Relaxed crystal structures

LiVHP3O10 (Pca21), relaxed in r2SCAN+U+rVV10:
{"group": "Pca2_1", "cell": {"a": 11.647, "b": 4.939, "c": 14.095}, "sites": [["Li", "4a", 0.146, 0.0986, 0], ["V", "4a", 0.112, 0.9933, 0.2132], ["H", "4a", 0.1166, 0.4836, 0.478], ["P", "4a", 0.0361, 0.4871, 0.343], ["P", "4a", 0.1376, 0.2579, 0.7263], ["P", "4a", 0.2089, 0.5113, 0.0924], ["O", "4a", -0.0433, 0.8741, 0.1708], ["O", "4a", 0.0901, 0.3969, 0.8199], ["O", "4a", 0.0368, 0.5277, 0.4523], ["O", "4a", 0.037, 0.1887, 0.319], ["O", "4a", 0.186, 0.5053, 0.6681], ["O", "4a", 0.1147, 0.3198, 0.1253], ["O", "4a", 0.1239, 0.6556, 0.2928], ["O", "4a", 0.2332, 0.0776, 0.759], ["O", "4a", 0.1736, 0.8087, 0.0931], ["O", "4a", 0.2443, 0.4118, 0.4989]]}

LiV(HPO4)2 (P21212), relaxed in r2SCAN+U+rVV10:
{"group": "P2_12_12", "cell": {"a": 6.757, "b": 7.615, "c": 5.351}, "sites": [["Li", "2a", 0, 0, 0.071], ["V", "2b", 0, 0.5, 0.7571], ["H", "4c", 0.0024, 0.2029, 0.4382], ["P", "4c", 0.2228, 0.6469, 0.2613], ["O", "4c", 0.0493, 0.7866, 0.264], ["O", "4c", 0.0736, 0.2359, 0.7342], ["O", "4c", 0.2015, 0.5352, 0.4951], ["O", "4c", 0.2074, 0.5411, 0.0196]]}

LiVSi2O6 (C2/c), relaxed in r2SCAN+U+rVV10:
{"group": "C2/c", "cell": {"a": 9.613, "b": 8.564, "c": 5.306, "beta": 109.51}, "sites": [["Li", "4e", 0, 0.2382, 0.25], ["V", "4e", 0, 0.5924, 0.25], ["Si", "8f", 0.2023, 0.0913, 0.7293], ["O", "8f", 0.1175, 0.4115, 0.1579], ["O", "8f", 0.1292, 0.261, 0.6662], ["O", "8f", 0.1433, -0.0006, 0.4437]]}

LiV3O6 (P1), relaxed in r2SCAN+U+rVV10:
{"group": "P1", "cell": {"a": 4.876, "b": 4.971, "c": 5.326, "alpha": 62.88, "beta": 89.72, "gamma": 61.25}, "sites": [["Li", "1a", 0, 0, 0], ["V", "1a", 0.2106, 0.5578, 0.638], ["V", "1a", 0.5048, 0.9925, 0.5324], ["V", "1a", 0.6971, 0.5803, 0.1382], ["O", "1a", 0.1115, 0.4358, 0.3537], ["O", "1a", 0.3338, 0.7464, 0.8309], ["O", "1a", 0.4153, 0.7629, 0.3514], ["O", "1a", 0.581, 0.0921, 0.8356], ["O", "1a", 0.7894, 0.0729, 0.3587], ["O", "1a", 0.9322, 0.4898, 0.8329]]}

LiV(PO4)F (P-1), relaxed in r2SCAN+U+rVV10:
{"group": "P-1", "cell": {"a": 5.136, "b": 5.295, "c": 7.231, "alpha": 106.76, "beta": 108.85, "gamma": 98.16}, "sites": [["Li", "2i", 0.2678, 0.6177, 0.1902], ["V", "1a", 0, 0, 0], ["V", "1b", 0, 0, 0.5], ["P", "2i", 0.3214, 0.6401, 0.7649], ["O", "2i", 0.1189, 0.6593, 0.8859], ["O", "2i", 0.2505, 0.7846, 0.6084], ["O", "2i", 0.3121, 0.3403, 0.6575], ["O", "2i", 0.3693, 0.2407, 0.074], ["F", "2i", 0.1395, 0.9317, 0.2662]]}

LiV(PO4)F (P-1), relaxed in HSE06+D3:
{"group": "P-1", "cell": {"a": 5.105, "b": 5.265, "c": 7.199, "alpha": 106.88, "beta": 108.72, "gamma": 97.97}, "sites": [["Li", "2i", 0.2676, 0.6171, 0.1898], ["V", "1a", 0, 0, 0], ["V", "1b", 0, 0, 0.5], ["P", "2i", 0.3219, 0.6384, 0.7635], ["O", "2i", 0.1209, 0.6599, 0.8861], ["O", "2i", 0.2497, 0.7817, 0.6065], ["O", "2i", 0.3128, 0.3372, 0.6573], ["O", "2i", 0.3679, 0.243, 0.0775], ["F", "2i", 0.1366, 0.9316, 0.2651]]}

LiV(PO4)(OH) (P-1), relaxed in r2SCAN+U+rVV10:
{"group": "P-1", "cell": {"a": 5.116, "b": 5.315, "c": 7.252, "alpha": 106.42, "beta": 109.49, "gamma": 97.18}, "sites": [["Li", "2i", 0.2559, 0.6052, 0.1758], ["V", "1a", 0, 0, 0], ["V", "1b", 0, 0, 0.5], ["H", "2i", 0.3649, 0.0662, 0.3437], ["P", "2i", 0.3216, 0.6356, 0.7705], ["O", "2i", 0.1032, 0.6538, 0.8767], ["O", "2i", 0.1678, 0.956, 0.2744], ["O", "2i", 0.2664, 0.788, 0.6155], ["O", "2i", 0.3082, 0.3379, 0.6589], ["O", "2i", 0.3747, 0.2508, 0.0633]]}

LiVSiO4 (Cmcm), relaxed in r2SCAN+U+rVV10:
{"group": "Cmcm", "cell": {"a": 5.435, "b": 8.16, "c": 6.087}, "sites": [["Li", "4c", 0, 0.3314, 0.25], ["V", "4a", 0, 0, 0], ["Si", "4c", 0, 0.651, 0.25], ["O", "8f", 0, 0.2366, 0.5327], ["O", "8g", 0.24, 0.5253, 0.25]]}

LiSnVO4 (Imma), relaxed in r2SCAN+U+rVV10:
{"group": "Imma", "cell": {"a": 5.92, "b": 6.181, "c": 8.732}, "sites": [["Li", "4e", 0, 0.25, 0.6264], ["Sn", "4a", 0, 0, 0], ["V", "4c", 0.25, 0.25, 0.25], ["O", "8h", 0, 0.0311, 0.2368], ["O", "8i", 0.2334, 0.25, 0.0098]]}

LiZrVO4 (Imma), relaxed in r2SCAN+U+rVV10:
{"group": "Imma", "cell": {"a": 5.895, "b": 6.36, "c": 8.649}, "sites": [["Li", "4e", 0, 0.25, 0.624], ["Zr", "4a", 0, 0, 0], ["V", "4c", 0.25, 0.25, 0.25], ["O", "8h", 0, 0.0331, 0.2415], ["O", "8i", 0.232, 0.25, 0.0101]]}

Li2SnV3O8 (Cc), relaxed in r2SCAN+U+rVV10:
{"group": "Cc", "cell": {"a": 5.882, "b": 10.052, "c": 9.687, "beta": 90.32}, "sites": [["Li", "4a", 0, 0.0015, 0], ["Li", "4a", 0.0062, 0.3334, 0.9027], ["Sn", "4a", 0.0059, 0.3351, 0.4997], ["V", "4a", 0.0053, 0.1758, 0.2244], ["V", "4a", 0.2446, 0.4126, 0.2232], ["V", "4a", 0.2567, 0.0852, 0.7181], ["O", "4a", 0.0041, 0.1617, 0.6104], ["O", "4a", 0.006, 0.4838, 0.3442], ["O", "4a", 0.0121, 0.3269, 0.1083], ["O", "4a", 0.2282, 0.254, 0.3519], ["O", "4a", 0.2465, 0.0795, 0.1085], ["O", "4a", 0.2645, 0.4189, 0.6057], ["O", "4a", 0.2807, 0.2427, 0.8465], ["O", "4a", 0.4965, 0.4945, 0.8142]]}

Li4Sn3V5O16 (P1), relaxed in r2SCAN+U+rVV10:
{"group": "P1", "cell": {"a": 5.989, "b": 6.037, "c": 9.53, "alpha": 89.55, "beta": 89.81, "gamma": 60.38}, "sites": [["Li", "1a", 0, 0, 0], ["Li", "1a", 0.021, 0.9791, 0.4906], ["Li", "1a", 0.35, 0.2997, 0.5933], ["Li", "1a", 0.6925, 0.6118, 0.0999], ["Sn", "1a", 0.1869, 0.6201, 0.2768], ["Sn", "1a", 0.3531, 0.8018, 0.7774], ["Sn", "1a", 0.8461, 0.8022, 0.7778], ["V", "1a", 0.2128, 0.115, 0.2738], ["V", "1a", 0.3517, 0.2949, 0.0027], ["V", "1a", 0.6863, 0.1365, 0.283], ["V", "1a", 0.6899, 0.6296, 0.5005], ["V", "1a", 0.845, 0.3102, 0.7757], ["O", "1a", 0.0146, 0.9731, 0.6732], ["O", "1a", 0.0296, 0.9646, 0.1812], ["O", "1a", 0.0634, 0.427, 0.148], ["O", "1a", 0.1716, 0.1443, 0.8891], ["O", "1a", 0.1748, 0.6504, 0.8998], ["O", "1a", 0.3448, 0.2905, 0.3912], ["O", "1a", 0.3532, 0.7993, 0.3918], ["O", "1a", 0.4882, -0.0012, 0.1567], ["O", "1a", 0.5078, 0.4276, 0.1492], ["O", "1a", 0.5333, 0.9365, 0.6454], ["O", "1a", 0.5393, 0.4865, 0.6473], ["O", "1a", 0.6808, 0.6376, 0.8949], ["O", "1a", 0.6853, 0.1424, 0.8907], ["O", "1a", 0.8502, 0.8065, 0.3927], ["O", "1a", 0.8711, 0.2842, 0.38], ["O", "1a", 0.9757, 0.4878, 0.6479]]}
